Relaxed surfaces of Na2SiZnSe4 (I-42m)

Miller indices refer to the conventional cell with roughly a = 7.6 Å, c = 6.3 Å. A slab's termination, or an adsorbate's site, needn't be the most stable one. Unless it was free, the lattice is the bulk crystal's, which may come from another functional.

A (110) slab (12 Na, 24 Se, 6 Si and 6 Zn atoms), relaxed in r2SCAN:
48
Lattice="6.347 0 0 0 10.7055 0 0 0 30.8783" pbc="T T F"
Na 0.007 2.598 8.01
Na 0.007 8.107 8.01
Se 1.561 0 8.216
Se 5.11 5.353 8.241
Si 3.051 0 9.977
Zn 3.293 5.353 9.978
Zn 6.237 0 10.146
Se 4.503 1.772 10.056
Si 0.093 5.353 10.124
Se 4.503 8.934 10.056
Se 1.541 3.589 10.163
Se 1.541 7.117 10.163
Se 1.688 0 11.826
Se 4.936 5.353 11.848
Na 0.005 2.683 12.779
Na 3.174 2.688 12.758
Na 0.005 8.023 12.779
Na 3.174 8.018 12.758
Se 4.897 0 13.648
Se 1.751 5.353 13.653
Zn 3.165 0 15.439
Si 6.331 0 15.439
Se 1.427 1.785 15.439
Se 4.622 3.565 15.439
Zn 0.015 5.353 15.439
Si 3.183 5.353 15.439
Se 4.622 7.14 15.439
Se 1.427 8.92 15.439
Se 4.897 0 17.231
Se 1.751 5.353 17.225
Na 0.005 2.683 18.099
Na 3.174 2.688 18.12
Na 0.005 8.023 18.099
Na 3.174 8.018 18.12
Se 4.936 5.353 19.031
Se 1.688 0 19.052
Zn 6.237 0 20.733
Se 1.541 3.589 20.715
Se 1.541 7.117 20.715
Se 4.503 1.772 20.823
Si 0.093 5.353 20.755
Se 4.503 8.934 20.823
Si 3.051 0 20.901
Zn 3.293 5.353 20.9
Se 5.11 5.353 22.637
Se 1.561 0 22.662
Na 0.007 2.598 22.868
Na 0.007 8.107 22.868

A (100) slab (6 Na, 12 Se, 3 Si and 3 Zn atoms), relaxed in r2SCAN:
24
Lattice="6.347 0 0 0 7.57 0 0 0 24.9193" pbc="T T F"
Se 1.414 1.358 7.327
Se 4.933 6.212 7.327
Zn 3.174 0 8.433
Si 0 0 8.508
Na 0 3.785 8.923
Na 3.174 3.785 8.874
Se 4.89 1.267 9.784
Se 1.457 6.303 9.784
Se 1.734 2.489 11.228
Se 4.613 5.081 11.228
Na 0 0 12.46
Na 3.174 0 12.46
Zn 0 3.785 12.46
Si 3.174 3.785 12.46
Se 4.613 2.489 13.692
Se 1.734 5.081 13.692
Se 1.457 1.267 15.135
Se 4.89 6.303 15.135
Na 0 3.785 15.996
Na 3.174 3.785 16.045
Si 0 0 16.411
Zn 3.174 0 16.487
Se 4.933 1.358 17.592
Se 1.414 6.212 17.592

A (213) slab (12 Na, 24 Se, 6 Si and 6 Zn atoms), relaxed in r2SCAN with the first 19 atoms held:
48
Lattice="6.2228 0 0 -1.6184 16.2887 0 0 0 25.6059" pbc="T T F"
Se 5.741 0.14 10.998
Na 2.553 1.037 11.019
Zn 4.855 9.182 11.019
Na 2.553 6.314 11.916
Si -1.367 14.459 11.916
Se 4.049 3.545 12.239
Se -0.481 7.168 12.193
Se 0.903 14.405 12.235
Zn 0.251 3.447 12.813
Se -0.481 10.694 12.792
Na 2.553 11.591 12.813
Na 4.172 0.58 13.711
Si 0.251 8.724 13.711
Se 1.137 1.433 13.987
Se 2.522 8.67 14.029
Se 4.049 14.099 14.033
Se 1.137 4.96 14.587
Na 4.172 5.857 14.608
Zn 0.251 14.001 14.608
Se 2.658 11.264 7.004
Na 3.816 13.938 7.551
Se 1.034 14.946 8.243
Na 1.007 1.701 8.367
Si 3.55 10.098 8.555
Se 4.171 2.177 8.684
Se -0.549 9.554 8.683
Na 0.663 12.205 9.123
Na 0.66 6.529 9.162
Se 4.055 5.9 9.317
Si 4.737 3.882 10.026
Zn 2.47 14.84 10.05
Se 0.84 3.84 10.436
Se 2.468 9.381 10.36
Se 4.051 12.893 10.473
Si 1.788 2.98 15.515
Na 4.489 11.127 15.762
Se 1.213 11.979 15.758
Se -0.55 8.293 15.851
Se 4.031 3.094 15.982
Zn 1.769 7.457 16.018
Se 1.234 15.582 16.338
Na 6.126 0.01 16.707
Si 2.215 13.653 16.789
Na -0.326 5.648 17.525
Se 0.863 2.832 17.64
Zn 2.755 4.338 17.643
Se 4.04 13.464 17.873
Se 2.788 6.63 18.016

A (301) slab (10 Na, 20 Se, 5 Si and 5 Zn atoms), relaxed in r2SCAN with the first 16 atoms held:
40
Lattice="7.57 0 0 -3.785 10.2454 0 0 0 26.5497" pbc="T T F"
Na 0 1.246 11.461
Si 3.785 1.246 11.461
Se 5.05 3.048 12.105
Se -1.265 6.461 12.1
Zn 0 8.542 12.633
Na 3.785 8.542 12.633
Se 2.52 0.379 13.166
Se 1.265 3.791 13.161
Si 0 5.593 13.805
Na 3.785 5.593 13.805
Se 6.305 0.562 14.444
Se 1.265 7.395 14.45
Zn 0 2.644 14.978
Na 3.785 2.644 14.978
Se -1.265 4.726 15.511
Se -2.52 8.139 15.506
Se 2.41 7.908 7.396
Na 4.24 2.5 7.497
Se 6.804 1.992 8.299
Se 5.01 5.26 8.437
Zn 3.203 9.973 8.395
Si 3.683 7.026 9.06
Na 0.007 7.747 9.095
Se 2.483 2.035 9.791
Se -2.641 8.793 9.809
Na -0.17 4.216 10.071
Zn 3.751 4.148 10.272
Se 2.385 6.143 10.755
Se 1.326 9.687 10.934
Na 0.018 9.854 15.78
Si 3.761 9.963 16.167
Se 1.363 1.447 16.764
Se 2.545 5.064 17.057
Na -0.016 6.916 17.091
Zn 3.788 7.248 17.44
Se 2.434 9.199 17.878
Na 0.031 3.471 18.241
Si 4.337 4.441 18.217
Se 4.932 2.396 18.349
Se -2.232 6.171 19.146

A (312) slab (12 Na, 24 Se, 6 Si and 6 Zn atoms), relaxed in r2SCAN with the first 18 atoms held:
48
Lattice="6.2228 0 0 0.251 15.2918 0 0 0 26.2866" pbc="T T F"
Na 3.921 6.596 11.232
Na 0.935 14.242 11.232
Se 4.123 14.956 11.775
Se 0.652 2.029 11.961
Si 4.604 1.798 12.188
Zn 1.618 9.444 12.188
Se 2.504 11.763 12.419
Se 5.417 9.028 12.595
Na 2.302 4.646 13.143
Na 5.539 12.292 13.143
Se 5.49 5.361 13.687
Se 2.271 7.726 13.873
Si 6.223 7.495 14.099
Zn 3.237 15.141 14.099
Se 3.872 2.168 14.33
Se 0.812 14.725 14.507
Na 0.684 2.697 15.054
Na 3.921 10.343 15.054
Na 1.48 0.073 7.294
Se 4.732 0.148 7.308
Na 4.052 2.81 7.841
Se 3.689 5.854 7.8
Se 0.847 3.269 7.957
Si 1.854 5.133 8.596
Zn 4.376 13.715 8.678
Se 2.079 12.854 8.806
Na 5.799 9.023 9.434
Se 2.519 9.214 9.857
Se 5.312 11.814 9.935
Si 3.088 11.406 10.237
Zn 6.179 3.662 10.306
Se 0.832 6.013 10.365
Se 3.789 3.392 10.741
Se 0.872 11.08 15.549
Se 3.833 13.421 15.814
Si 1.56 13.202 16.026
Zn 4.797 5.611 16.067
Se 5.573 7.911 16.244
Se 2.336 5.151 16.421
Na 5.094 0.532 16.915
Na 2.277 8.37 17.113
Si 3.33 3.418 17.377
Zn 5.783 11.408 17.583
Se 5.471 3.813 17.669
Se 2.381 1.542 17.8
Se 0.704 13.576 18.134
Se 3.965 10.372 18.467
Na 3.389 13.024 18.918

A (201) slab (14 Na, 28 Se, 7 Si and 7 Zn atoms), relaxed in r2SCAN with the first 22 atoms held:
56
Lattice="7.57 0 0 0 14.7799 0 0 0 25.2738" pbc="T T F"
Se 2.52 3.676 10.815
Na 0 5.816 11.011
Zn 3.785 5.816 11.011
Si 0 13.206 11.011
Na 3.785 13.206 11.011
Se 2.52 7.956 11.208
Se 1.265 0.307 11.362
Se 5.05 1.209 12.286
Se 6.305 8.34 12.441
Na 0 3.09 12.637
Si 3.785 3.09 12.637
Zn 0 10.48 12.637
Na 3.785 10.48 12.637
Se 6.305 12.62 12.833
Se 5.05 4.971 12.988
Se 1.265 5.873 13.912
Se 2.52 13.004 14.066
Na 0 0.364 14.262
Zn 3.785 0.364 14.262
Si 0 7.754 14.262
Na 3.785 7.754 14.262
Se 2.52 2.504 14.459
Se 1.439 1.891 7.374
Se 2.462 9.13 7.577
Na 0.513 12.082 7.717
Se 2.925 13.454 7.737
Se 1.041 5.695 7.844
Na 3.652 4.42 7.929
Si 0.4 3.676 8.143
Zn 3.481 11.296 8.189
Se 5.073 6.637 9.04
Se 6.274 13.722 9.197
Zn 0.098 0.935 9.263
Na 3.695 1.006 9.297
Si 3.758 8.494 9.34
Se 6.258 3.1 9.432
Na 0.096 8.759 9.465
Se 5.104 10.308 9.722
Se 1.299 11.336 10.704
Se 1.299 9.624 14.57
Se 5.104 10.652 15.552
Se 6.258 3.08 15.842
Na 0.096 12.201 15.809
Si 3.758 12.467 15.934
Zn 0.098 5.245 16.011
Na 3.695 5.174 15.977
Se 6.274 7.238 16.077
Se 5.073 14.323 16.234
Si 0.4 2.504 17.131
Zn 3.481 9.665 17.084
Na 3.652 1.761 17.345
Se 1.041 0.485 17.43
Se 2.925 7.506 17.537
Na 0.513 8.878 17.557
Se 2.462 11.83 17.697
Se 1.439 4.289 17.9

A (211) slab (8 Na, 16 Se, 4 Si and 4 Zn atoms), relaxed in r2SCAN with the first 16 atoms held:
32
Lattice="6.2228 0 0 -1.3675 9.7836 0 0 0 25.2747" pbc="T T F"
Zn 0 2.929 10.397
Na -0.684 7.82 10.397
Se 3.798 2.441 10.716
Se 0.886 5.158 11.076
Se 2.504 8.415 11.069
Se 0.652 0.914 11.714
Si 4.604 0.644 11.891
Na 3.921 5.535 11.891
Na 2.302 3.25 13.384
Zn 1.618 8.142 13.384
Se -0.806 7.655 13.703
Se 3.872 0.588 14.064
Se 5.49 3.845 14.056
Se 2.271 6.128 14.701
Na 0.684 0.965 14.878
Si 0 5.857 14.878
Na 1.589 0.103 7.181
Se 4.835 0.053 7.169
Se 0.483 6.928 7.742
Na 4.111 2.764 7.754
Zn 2.792 7.762 7.819
Se 0.849 3.141 8.083
Se 3.706 5.622 8.657
Si 1.478 5.212 8.842
Na 3.817 8.322 16.088
Zn 4.827 3.572 16.393
Se 2.384 2.975 16.721
Se -0.722 5.839 17.103
Si 3.455 1.122 17.306
Se 1.165 8.974 17.47
Na 2.173 5.818 17.612
Se 5.578 1.539 17.664
